Relaxed surfaces of MgMn4N5 (I4/m)

Miller indices refer to the conventional cell with roughly a = 6.7 Å, c = 4.2 Å. A slab's termination, or an adsorbate's site, needn't be the most stable one. Unless it was free, the lattice is the bulk crystal's, which may come from another functional.

A (001) slab with H added as an adsorbate (1 H, 10 Mg, 40 Mn and 50 N atoms), relaxed in RPBE with the first 60 atoms held:
101
Lattice="9.3792 0 0 -0.0823 9.4091 0 0 0 22.8415" pbc="T T F"
Mg 0 0 5.866
N 4.69 0 5.857
Mn 6.517 0.955 5.921
Mn 7.511 3.749 5.921
N -0.041 4.705 5.857
Mg 4.648 4.705 5.866
Mn 1.786 5.66 5.921
Mn 2.78 8.454 5.921
N 1.932 0.963 5.992
Mn 3.736 1.828 5.96
N 8.391 1.961 5.963
N 5.637 2.743 5.963
Mn 0.913 2.876 5.96
N 2.717 3.742 5.992
N 6.58 5.668 5.992
Mn 8.384 6.533 5.96
N 3.66 6.666 5.963
N 0.906 7.448 5.963
Mn 5.561 7.581 5.96
N 7.365 8.446 5.992
N 0 0 8.03
Mg 4.69 0 8.048
Mn 1.872 0.951 8.028
Mn 8.425 1.813 8.032
Mn 5.603 2.891 8.032
Mn 2.777 3.754 8.028
Mg -0.041 4.705 8.048
N 4.648 4.705 8.03
Mn 6.52 5.656 8.028
Mn 3.694 6.518 8.032
Mn 0.872 7.596 8.032
Mn 7.425 8.458 8.028
N 6.642 0.932 8.114
N 3.732 1.964 8.106
N 0.917 2.741 8.106
N 7.386 3.772 8.114
N 1.911 5.637 8.114
N 8.38 6.669 8.106
N 5.565 7.445 8.106
N 2.655 8.477 8.114
Mg 0 0 10.171
N 4.69 0 10.171
Mn 6.567 0.948 10.171
N 1.936 0.95 10.171
Mn 3.737 1.84 10.171
N 8.408 1.96 10.171
N 5.62 2.744 10.171
Mn 0.911 2.864 10.171
N 2.712 3.754 10.171
Mn 7.461 3.756 10.171
N -0.041 4.705 10.171
Mg 4.648 4.705 10.171
Mn 1.836 5.653 10.171
N 6.585 5.655 10.171
Mn 8.386 6.545 10.171
N 3.677 6.665 10.171
N 0.889 7.449 10.171
Mn 5.559 7.569 10.171
Mn 2.73 8.461 10.171
N 7.36 8.459 10.171
N 6.643 0.929 12.229
N 3.735 1.965 12.237
N 7.401 3.779 12.247
N 1.896 5.63 12.247
N 5.562 7.444 12.237
N 2.654 8.48 12.229
N 0 0 12.308
Mg 4.69 0 12.298
Mn 1.879 0.937 12.286
Mn 8.43 1.812 12.308
N 0.912 2.753 12.256
Mn 5.606 2.892 12.301
Mn 2.782 3.748 12.316
Mg -0.041 4.705 12.307
N 4.648 4.705 12.311
Mn 6.515 5.662 12.316
Mn 3.691 6.517 12.301
N 8.384 6.656 12.256
Mn 0.867 7.598 12.308
Mn 7.419 8.472 12.286
Mn 0.978 2.769 14.349
Mn 6.519 0.948 14.437
N 1.928 0.968 14.357
Mn 3.739 1.83 14.392
N 8.394 1.952 14.395
N 5.63 2.743 14.4
N 2.726 3.74 14.36
Mn 7.41 3.684 14.392
Mn 1.886 5.726 14.392
N 6.572 5.669 14.36
Mn 8.32 6.64 14.35
N 3.667 6.666 14.4
N 0.903 7.457 14.394
Mn 5.558 7.578 14.392
N 7.369 8.442 14.356
Mn 2.779 8.461 14.437
Mg 0 0 14.474
N 4.69 0 14.493
Mg 4.649 4.705 14.48
N -0.041 4.704 14.689
H -0.04 4.702 15.719

A (001) slab (10 Mg, 40 Mn and 50 N atoms), relaxed in RPBE with the first 60 atoms held:
100
Lattice="9.3792 0 0 -0.0823 9.4091 0 0 0 22.8415" pbc="T T F"
Mg 0 0 5.866
N 4.69 0 5.857
Mn 6.517 0.955 5.921
Mn 7.511 3.749 5.921
N -0.041 4.705 5.857
Mg 4.648 4.705 5.866
Mn 1.786 5.66 5.921
Mn 2.78 8.454 5.921
N 1.932 0.963 5.992
Mn 3.736 1.828 5.96
N 8.391 1.961 5.963
N 5.637 2.743 5.963
Mn 0.913 2.876 5.96
N 2.717 3.742 5.992
N 6.58 5.668 5.992
Mn 8.384 6.533 5.96
N 3.66 6.666 5.963
N 0.906 7.448 5.963
Mn 5.561 7.581 5.96
N 7.365 8.446 5.992
N 0 0 8.03
Mg 4.69 0 8.048
Mn 1.872 0.951 8.028
Mn 8.425 1.813 8.032
Mn 5.603 2.891 8.032
Mn 2.777 3.754 8.028
Mg -0.041 4.705 8.048
N 4.648 4.705 8.03
Mn 6.52 5.656 8.028
Mn 3.694 6.518 8.032
Mn 0.872 7.596 8.032
Mn 7.425 8.458 8.028
N 6.642 0.932 8.114
N 3.732 1.964 8.106
N 0.917 2.741 8.106
N 7.386 3.772 8.114
N 1.911 5.637 8.114
N 8.38 6.669 8.106
N 5.565 7.445 8.106
N 2.655 8.477 8.114
Mg 0 0 10.171
N 4.69 0 10.171
Mn 6.567 0.948 10.171
N 1.936 0.95 10.171
Mn 3.737 1.84 10.171
N 8.408 1.96 10.171
N 5.62 2.744 10.171
Mn 0.911 2.864 10.171
N 2.712 3.754 10.171
Mn 7.461 3.756 10.171
N -0.041 4.705 10.171
Mg 4.648 4.705 10.171
Mn 1.836 5.653 10.171
N 6.585 5.655 10.171
Mn 8.386 6.545 10.171
N 3.677 6.665 10.171
N 0.889 7.449 10.171
Mn 5.559 7.569 10.171
Mn 2.73 8.461 10.171
N 7.36 8.459 10.171
N 6.642 0.932 12.227
N 3.731 1.963 12.236
N 0.917 2.741 12.237
N 7.386 3.772 12.229
N 1.911 5.637 12.228
N 8.38 6.669 12.236
N 5.567 7.446 12.236
N 2.655 8.477 12.228
N 0 0 12.312
Mg 4.69 0 12.294
Mn 1.872 0.951 12.314
Mn 8.425 1.813 12.309
Mn 5.603 2.891 12.309
Mn 2.776 3.754 12.313
Mg -0.041 4.705 12.294
N 4.648 4.705 12.312
Mn 6.52 5.656 12.313
Mn 3.694 6.518 12.309
Mn 0.872 7.596 12.309
Mn 7.425 8.458 12.314
N 2.717 3.742 14.35
N 6.581 5.668 14.35
N 7.364 8.446 14.349
N 1.932 0.964 14.35
Mn 6.517 0.956 14.422
Mn 3.736 1.828 14.384
N 8.39 1.962 14.379
N 5.637 2.743 14.379
Mn 0.913 2.877 14.381
Mn 7.511 3.75 14.422
Mn 1.786 5.66 14.422
Mn 8.384 6.532 14.382
N 3.66 6.666 14.379
N 0.906 7.447 14.379
Mn 5.561 7.581 14.383
Mn 2.78 8.454 14.423
Mg 0 0 14.477
N 4.69 0 14.486
N -0.041 4.704 14.485
Mg 4.649 4.705 14.476
